Relaxed structures: amorphous Al56Hf44 oxynitride with 40% N

A learned potential made each cell by melting and quenching, and DFT then relaxed it at 0 K.

A cell of the glass, with its volume free (Al24Hf18N24O36), relaxed in r2SCAN+rVV10:
102
Lattice="10.8032 0 0 0 10.8032 0 0 0 10.8032" pbc="T T T"
O 5.178 1.793 0.213
O 4.153 7.177 0.162
N 2.491 2.822 0.276
O 7.689 8.417 0.279
O 7.763 0.589 0.614
Al 9.116 1.721 0.59
O 7.012 5.757 0.742
N 3.628 10.313 0.693
Hf 2.651 8.361 0.787
O 0.98 10.015 0.919
O 8.057 3.034 1.016
Hf 1.568 4.572 1.058
Al 6.569 2.099 1.278
Hf 5.069 5.517 1.339
N 1.01 6.911 1.264
Al 3.95 2.843 1.489
Hf 8.707 4.857 1.603
O 10.4 1.444 1.706
O 5.576 3.623 1.686
Al 8.126 8.215 1.953
N 3.256 4.627 2.146
O 10.658 4.279 2.197
O 9.037 6.729 2.27
O 9.723 9.037 2.284
Al 10.642 7.419 2.593
O 3.501 8.508 2.606
O 3.359 1.593 2.664
Hf 0.06 10.631 2.667
Al 3.489 10.483 2.752
O 6.338 1.498 2.861
N 5.407 6.026 3.399
N 7.149 8.666 3.412
O 8.466 4.351 3.59
O 1.805 10.516 3.589
Hf 5.201 8.211 3.771
Al 10.33 3.827 3.917
Al 3.781 5.038 3.881
Al 2.793 2.381 4.16
O 1.333 3.339 4.217
O 0.267 7.531 4.247
N 4.668 10.356 4.177
Hf 5.71 1.414 4.629
Hf 6.789 4.812 4.644
O 10.163 10.416 4.579
N 4.34 3.299 4.706
Hf 8.344 9.565 4.787
O 7.669 0.56 4.865
N 2.83 6.075 5.018
O 9.928 2.51 5.062
O 10.634 5.009 5.249
Al 1.068 6.354 5.248
O 2.244 1.483 5.597
Al 8.456 1.891 5.747
N 7.023 3.06 5.659
O 7.915 6.159 5.748
Hf 1.123 10.588 5.755
N 5.159 8.101 5.871
Al 4.363 9.865 5.947
Al 4.01 6.651 6.245
Hf 0.914 2.939 6.307
O 5.345 5.403 6.298
Al 4.415 3.776 6.531
N 2.672 9.541 6.502
O 5.483 0.269 6.594
N 7.772 9.231 6.797
Hf 6.768 7.367 6.922
Hf 9.552 5.578 6.966
O 0.009 9.241 7.025
O 0.183 1.19 7.062
N 0.7 6.474 7.163
N 2.654 3.774 7.41
Al 6.905 0.025 7.582
N 8.171 1.429 7.57
Al 7.048 3.063 7.575
Hf 1.752 8.221 7.709
O 10.526 3.908 7.774
N 5.293 2.971 7.944
Al 9.291 8.891 7.86
Al 1.977 5.378 8.048
N 3.307 6.75 7.96
N 8 4.519 8.32
N 8.943 7.147 8.294
Al 9.86 0.97 8.491
O 6.049 6.944 8.768
O 3.486 0.993 9.239
Hf 3.752 3.106 9.153
Al 9.497 3.854 9.239
N 9.286 10.056 9.317
O 6.268 10.411 9.304
Al 4.422 6.437 9.352
O 0.695 0.543 9.462
Hf 7.76 6.106 9.643
N 1.305 8.435 9.685
O 9.652 2.226 9.805
N 1.585 5.257 9.855
O 4.567 4.819 10.082
Al 0.166 9.8 10.085
Al 4.812 0.26 10.212
Hf 0.251 6.647 10.158
Al 7.724 9.998 10.334
N 9.531 5.211 10.505
Hf 2.143 0.875 10.756

A cell of the glass, with its volume free (Al23Hf18N23O36), relaxed in r2SCAN+rVV10:
100
Lattice="10.6788 0 0 0 10.6788 0 0 0 10.6788" pbc="T T T"
O 8.215 6.212 0.01
Al 4.386 7.415 0.026
Al 8.518 1.298 0.089
N 2.146 2.032 0.149
O 2.62 6.666 0.187
Hf 2.639 10.639 0.313
N 6.844 0.536 0.39
Al 2.217 5.021 0.552
Al 9.387 7.351 0.609
Al 7.113 9.402 0.778
O 3.692 8.996 0.867
N 8.93 9.14 0.9
Al 3.761 2.637 0.988
O 0.471 4.789 0.991
O 0.841 9.83 1.009
O 9.728 2.066 1.348
N 3.35 4.247 1.803
N 4.001 0.992 1.86
O 6.207 4.434 1.913
O 4.701 6.962 1.911
Al 5.842 0.67 1.966
O 10.405 7.212 2.069
Al 4.573 8.667 2.37
N 6.203 9.51 2.425
Hf 10.368 9.343 2.576
Al 4.694 5.374 2.709
Al 10.571 5.533 2.761
O 6.715 1.887 2.866
Hf 10.466 2.213 3.19
O 0.785 3.944 3.29
O 8.96 5.018 3.317
N 0.862 0.476 3.394
O 8.773 10.34 3.374
Al 2.523 3.915 3.458
Hf 2.868 0.682 3.634
Hf 7.225 3.895 3.707
O 3.649 9.423 3.694
Al 7.773 1.017 3.977
O 5.872 5.451 4.079
O 3.488 5.121 4.247
Hf 7.255 9.057 4.186
N 8.799 2.448 4.257
O 0.265 6.259 4.482
N 2.896 2.483 4.567
O 0.142 8.945 4.566
O 8.188 7.368 4.846
O 5.585 8.072 4.904
N 6.887 0.038 5.24
O 5.94 2.954 5.182
Al 9.342 5.636 5.165
Al 4.109 8.928 5.306
Al 0.601 10.466 5.396
O 2.429 0.118 5.648
O 7.785 4.86 5.583
Hf 6.533 6.416 5.694
Hf 4.235 3.885 5.804
O 2.867 7.817 5.855
Al 9.37 2.646 5.965
O 10.254 4.187 5.978
Hf 0.735 7.547 5.974
N 0.074 1.42 6.143
Al 1.927 1.982 6.188
Hf 6.386 1.443 6.646
O 4.525 9.82 6.778
N 4.807 5.655 6.894
O 9.77 6.508 6.909
O 0.815 9.377 6.948
N 2.422 3.655 6.96
N 8.118 2.239 7.203
Al 3.415 6.817 7.258
O 4.652 2.385 7.358
Hf 0.788 4.621 7.546
N 1.645 6.494 7.671
Hf 2.651 10.112 7.711
N 6.838 7.488 7.773
N 1.887 1.269 8.033
Al 10.62 1.396 8.091
O 6.375 0.296 8.387
Al 5.85 5.924 8.377
Hf 5.626 9.049 8.421
Al 8.401 3.389 8.54
N 7.383 4.915 8.599
Hf 8.557 6.668 8.613
N 10.292 3.307 8.685
N 3.791 8.006 8.701
Hf 3.171 2.686 8.793
O 4.026 0.243 9.437
Hf 1.609 7.558 9.404
O 1.622 9.588 9.443
O 1.984 4.285 9.594
N 10.234 7.755 9.647
N 9.909 0.692 9.656
Al 5.634 1.121 9.792
O 5.204 5.865 10.026
N 4.981 2.842 10.222
O 7.966 2.923 10.231
Al 10.332 9.66 10.252
O 5.994 8.509 10.364
Hf 0.339 2.961 10.587
Hf 6.516 4.358 10.628

A cell of the glass, with its volume free (Al22Hf19N24O35), relaxed in r2SCAN+rVV10:
100
Lattice="10.5966 0 0 0 10.5966 0 0 0 10.5966" pbc="T T T"
Al 4.413 9.581 0.017
N 9.008 4.899 0.195
O 3.898 4.671 0.285
Hf 0.59 9.101 0.393
N 2.684 2.102 0.457
Hf 8.093 6.754 0.539
O 4.269 7.798 0.627
N 10.132 7.413 1.042
Al 9.056 3.241 1.134
O 5.647 2.596 1.183
O 0.182 2.891 1.172
Al 1.22 1.481 1.35
Hf 1.956 4.087 1.302
O 6.298 5.557 1.323
O 0.042 0.201 1.397
Al 6.526 10.115 1.366
N 6.99 8.309 1.542
Al 5.117 4.25 1.563
Al 5.557 7.111 1.684
N 2.148 6.185 1.763
N 4.605 10.14 1.864
O 7.678 0.55 2.11
Hf 3.982 1.677 2.307
O 1.426 8.886 2.355
Al 0.706 7.145 2.49
Hf 3.446 8.723 2.738
O 8.139 3.33 2.835
N 3.801 3.791 2.778
O 8.422 6.495 2.911
N 2.039 1.268 2.998
N 4.482 6.905 3.118
O 1.243 4.046 3.191
Al 7.944 8.244 3.154
Al 7.347 1.637 3.388
Hf 0.223 10.572 3.497
Al 8.145 4.975 3.747
O 9.357 9.155 3.748
O 5.56 1.288 3.753
Hf 2.803 5.413 3.809
Al 1.599 2.634 4.341
N 1.118 6.882 4.262
N 6.728 8.854 4.506
O 6.621 5.463 4.61
N 3.956 9.064 4.735
Al 5.448 10.294 4.711
O 0.166 1.573 4.847
O 7.995 0.808 4.874
Hf 5.315 7.349 4.921
O 1.244 9.721 4.916
O 9.508 4.866 5.029
O 2.002 4.074 5.46
Al 10.47 6.345 5.515
O 2.618 1.607 5.68
N 3.552 6.386 5.658
Hf 2.245 8.083 5.66
O 7.461 3.172 5.834
Hf 8.412 9.322 5.824
Al 7.207 1.498 6.267
N 9.375 7.575 6.327
N 5.572 0.597 6.384
O 4.547 3.832 6.36
Hf 6.271 4.789 6.446
Hf 1.018 0.465 6.515
Al 8.982 3.942 6.45
Hf 4.099 1.968 6.835
O 1.077 6.402 6.946
O 6.007 6.766 6.892
Hf 2.693 5.136 6.998
N 9.806 10.361 7.014
N 8.066 5.171 7.446
N 1.731 9.205 7.354
N 7.477 8.832 7.669
O 9.466 2.983 7.829
Al 7.956 7.007 7.829
O 7.609 1.079 7.918
Hf 10.439 8.441 7.952
Hf 6.142 10.139 8.221
O 3.444 0.75 8.366
O 3.108 3.289 8.372
O 0.906 1.39 8.502
Al 5.301 7.147 8.509
N 3.959 5.879 8.618
Al 2.96 9.621 8.562
N 4.562 8.807 8.744
Hf 9.442 1.084 8.804
N 6.035 3.358 9.047
O 9.338 7.02 9.118
Hf 8.043 3.998 9.165
Al 4.439 4.199 9.25
Al 2.402 1.915 9.286
O 6.812 6.735 9.422
O 1.23 7.56 9.606
O 9.992 9.78 9.557
O 1.319 5.035 10.084
N 6 0.112 10.246
Al 10.522 6.139 10.205
Al 6.472 1.933 10.33
N 8.356 2.193 10.322
Hf 2.849 6.52 10.336
O 2.556 9.73 10.324

A cell of the glass, with its volume free (Al24Hf18N24O36), relaxed in r2SCAN+rVV10:
102
Lattice="10.56 0 0 0 10.56 0 0 0 10.56" pbc="T T T"
N 10.022 5.556 0.23
Hf 4.129 9.681 0.31
Hf 5.644 4.683 0.488
O 3.278 1.012 0.705
Hf 7.215 1.873 0.694
N 7.941 7.085 0.668
O 1.415 7.08 0.816
Al 6.592 8.279 0.811
O 8.852 0.966 1.195
O 5.882 0.564 1.335
Al 10.316 0.033 1.355
O 4.96 8.14 1.432
O 2.186 4.441 1.551
Al 0.59 5.233 1.673
N 10.037 8.782 1.744
N 6.877 3.614 1.903
N 10.022 3.655 1.938
Al 8.47 4.681 1.855
N 2.735 9.376 1.852
O 4.626 5.418 1.958
O 7.194 9.092 2.316
O 0.851 1.011 2.546
Al 8.52 7.899 2.522
Hf 1.356 8.155 2.624
Hf 3.018 0.808 2.737
Al 3.473 4.451 2.779
O 8.549 6.045 3.003
Al 4.281 8.422 3.016
Al 6.299 10.485 3.012
N 3.944 2.663 3.081
Al 10.544 2.474 3.226
O 0.729 6.16 3.191
Al 5.824 2.989 3.321
N 4.553 10.183 3.537
O 6.799 1.513 3.716
O 2.999 7.449 3.682
O 8.514 8.108 4.348
O 1.054 3.369 4.532
O 2.976 4.962 4.461
O 5.357 7.701 4.484
O 0.843 9.083 4.528
N 9.666 1.582 4.675
Al 1.169 5.268 4.659
Al 8.905 6.397 4.724
N 5.407 3.973 4.811
O 2.662 0.935 4.949
O 6.641 9.937 5.048
Hf 3.523 2.991 5.289
O 9.995 5.139 5.272
Al 6.932 8.111 5.257
Hf 0.774 0.443 5.446
Hf 7.867 1.119 5.484
Hf 3.736 6.839 5.464
O 7.413 6.274 5.64
Hf 4.608 10.26 5.592
O 1.662 6.583 5.914
O 4.853 1.662 6.128
Al 0.87 8.183 6.062
Hf 9.975 3.288 6.167
Hf 6.493 4.611 6.233
O 9.867 7.434 6.521
N 7.948 2.975 6.564
N 3.663 8.632 6.565
O 4.795 5.938 7.012
N 8.633 10.396 7.009
N 0.644 1.797 7.06
O 6.914 8.269 7.17
N 1.014 9.671 7.167
N 3.249 3.467 7.365
Al 8.691 8.311 7.573
O 5.348 10.438 7.597
Al 10.341 6.144 7.817
O 5.866 3.678 7.916
N 0.027 4.355 7.932
Al 1.533 3.192 7.996
Al 2.678 9.47 7.951
Hf 4.671 1.9 8.234
Hf 10.192 0.359 8.327
Hf 5.186 7.76 8.396
Al 7.545 2.918 8.494
Al 4.385 4.755 8.453
O 8.74 6.664 8.529
Hf 7.047 10.28 8.561
O 3.051 0.565 8.736
O 0.736 7.233 8.846
O 9.129 1.998 9.032
O 9.052 9.159 9.168
N 6.53 1.532 9.258
O 2.912 5.473 9.423
N 5.781 6.086 9.439
N 3.335 8.427 9.358
Al 7.664 5.962 9.739
N 1.439 2.877 9.832
Al 2.22 7.036 9.801
N 6.039 9.041 9.821
N 4.423 3.436 10.036
N 7.792 4.079 9.996
Al 2.017 1.195 10.104
Hf 9.984 3.672 10.076
O 0.584 0.153 10.27
Al 2.735 3.996 10.483
Hf 9.929 7.62 10.505

A cell of the glass, with its volume free (Al24Hf18N24O36), relaxed in r2SCAN+rVV10:
102
Lattice="10.6223 0 0 0 10.6223 0 0 0 10.6223" pbc="T T T"
O 9.414 0.539 0.261
Al 5.207 3.898 0.279
N 2.334 6.935 0.489
Hf 9.989 9.285 0.538
O 8.156 8.253 0.644
O 2.682 4.09 0.698
N 4.2 9.845 0.66
Hf 4.164 7.874 1.035
N 9.136 3.053 1.188
N 6.626 1.002 1.335
N 1.757 1.624 1.263
O 10.396 5.321 1.364
Hf 10.462 1.481 1.945
Hf 2.747 10.524 2.041
N 5.229 3.863 2.111
N 5.572 7.008 2.24
Hf 1.476 6.015 2.295
N 0.129 9.873 2.28
Hf 7.431 7.59 2.396
Al 5.695 2.163 2.47
Al 9.218 4.463 2.455
Hf 3.007 3.174 2.566
N 4.043 1.35 2.668
O 3.161 8.347 2.656
Al 7.254 0.317 2.967
O 3.307 5.44 3.017
Al 5.145 5.423 3.086
N 8.201 5.901 3.082
O 1.251 4.071 3.235
O 8.915 0.956 3.435
N 7.839 9.244 3.622
Al 9.614 9.853 3.737
O 0.767 1.661 3.85
N 6.399 1.571 4.094
N 1.295 6.824 4.133
N 2.677 10.327 4.213
N 9.389 3.916 4.329
Al 3.697 8.856 4.251
O 5.268 9.654 4.315
Hf 4.354 1.001 4.691
O 3.583 2.98 4.653
Al 3.033 6.066 4.748
Al 8.792 5.644 4.776
Al 1.243 0.41 5.019
Hf 8.195 2.346 5.017
N 4.934 5.467 4.962
Hf 0.651 3.271 5.123
Al 6.781 9.292 5.203
N 10.502 9.742 5.365
O 9.543 7.027 5.613
O 3.239 7.754 5.633
Hf 0.769 7.85 5.744
O 2.362 4.939 5.997
N 9.812 1.808 6.086
O 1.97 1.5 6.239
Al 6.128 6.176 6.152
O 7.862 5.468 6.346
N 6.352 7.951 6.338
Hf 4.179 3.968 6.456
N 7.501 10.504 6.494
Al 9.394 0.056 6.596
O 4.078 10.266 6.607
O 4.793 1.966 6.828
O 7.169 2.765 6.77
O 0.325 3.86 7.114
Al 3.563 8.696 7.162
Al 3.306 1.074 7.34
Al 6.457 1.199 7.386
Al 9.212 6.564 7.363
O 0.477 6.612 7.479
N 5.526 5.166 7.623
O 1.804 8.857 7.626
Al 1.636 4.968 7.717
Al 10.302 2.285 7.87
O 10.351 0.352 8.102
Hf 6.667 8.909 8.098
O 2.954 3.677 8.217
Hf 7.341 4.241 8.197
O 8.613 8.117 8.179
O 2.97 6.292 8.478
O 4.613 8.236 8.472
Al 1.271 10.318 8.627
O 8.815 2.785 8.841
Al 4.966 6.466 8.805
N 2.692 0.7 8.93
N 8.8 5.509 8.947
N 6.461 0.458 9.097
Hf 1.3 7.451 9.346
O 6.572 7.238 9.424
O 0.526 2.693 9.453
O 1.096 5.215 9.493
Al 8.364 7.164 9.762
Hf 2.447 2.336 10.018
O 6.724 3.598 10.03
O 1.059 9.386 10.086
Hf 10.032 4.272 10.163
Al 2.83 5.402 10.158
O 10.14 7.407 10.203
O 4.629 5.511 10.306
Hf 7.879 1.798 10.491
O 4.503 2.269 10.485
Al 5.251 0.563 10.589

A cell of the glass, with its volume free (Al22Hf19N24O35), relaxed in r2SCAN+rVV10:
100
Lattice="10.513 0 0 0 10.513 0 0 0 10.513" pbc="T T T"
Al 8.564 3.068 0.036
Hf 0.569 1.315 0.129
Hf 7.664 8.047 0.118
O 5.106 0.471 0.247
Hf 5.613 5.189 0.329
N 5.615 7.657 0.376
O 0.638 9.817 0.403
O 8.19 10.021 0.429
N 2.627 1.65 0.55
N 1.251 7.222 0.833
N 3.383 8.874 0.879
O 7.341 1.933 0.959
N 5.114 3.311 1.091
N 1.146 4.318 1.061
N 8.897 4.631 1.178
N 3.647 5.637 1.155
Hf 3.051 3.535 1.514
N 9.865 1.965 1.552
Al 1.678 8.881 1.674
Al 8.452 0.702 1.882
Hf 3.815 0.213 2.037
Al 10.205 3.678 2.068
O 8.315 7.484 2.084
O 6.294 5.725 2.231
Al 8.12 5.754 2.297
Hf 4.741 7.628 2.417
Hf 1.691 5.991 2.53
Hf 6.185 2.624 2.753
N 5.309 9.471 2.949
N 2.087 10.095 3.03
O 9.245 9.913 3.061
O 0.299 7.412 3.35
N 2.913 7.365 3.36
Al 9.235 8.196 3.424
N 4.63 1.525 3.506
N 2.678 3.89 3.517
N 7.529 1.256 3.556
O 0.051 4.558 3.631
O 8.013 5.357 4.019
Al 6.228 5.483 4.046
O 0.068 1.841 4.147
Al 1.406 0.621 4.331
Al 1.123 3.298 4.43
N 5.73 3.82 4.432
O 5.417 6.965 4.376
Hf 5.897 0.06 4.556
Al 3.957 2.91 4.61
Hf 9.056 0.583 4.776
Hf 1.662 8.142 4.787
O 8.814 7.538 5.018
O 2.306 1.955 5.192
N 0.545 9.871 5.358
Hf 9.529 5.456 5.451
O 7.62 9.769 5.564
O 0.808 6.475 5.817
Al 4.75 7.784 5.785
Al 6.779 3.284 5.893
O 4.731 9.594 5.988
O 6.25 1.596 6.12
O 0.702 3.751 6.126
N 8.517 3.766 6.389
N 3.026 7.755 6.418
O 4.067 2.823 6.524
O 9.475 0.946 6.83
Al 2.254 3.037 6.822
Hf 7.948 8.177 6.818
O 6.053 7.262 6.915
Al 2.025 6.342 7.128
Al 0.27 10.206 7.099
O 6.057 4.298 7.213
O 2.844 4.77 7.205
O 8.776 6.364 7.193
Al 5.146 1.601 7.516
Al 3.384 9.36 7.457
Hf 10.065 2.735 7.711
Al 4.427 4.32 7.861
O 9.561 9.194 7.987
O 3.856 0.486 8.092
O 1.613 9.574 8.095
Hf 7.82 4.848 8.176
N 1.52 2.172 8.307
O 6.491 1.314 8.716
Al 5.735 7.348 8.71
N 7.048 8.831 8.75
O 4.228 8.454 8.813
Hf 8.069 0.149 8.944
N 1.462 6.646 8.865
O 4.455 2.813 8.966
O 4.57 5.77 9.015
N 9.562 4.223 9.057
Al 3.053 1.661 9.238
N 9.394 1.639 9.412
Hf 0.459 8.381 9.441
O 7.033 6.235 9.474
O 6.947 3.703 9.778
O 9.41 7.247 9.975
Al 5.883 2.154 10.276
Hf 0.068 5.504 10.261
Hf 3.111 7.007 10.264
Al 4.843 9.31 10.305
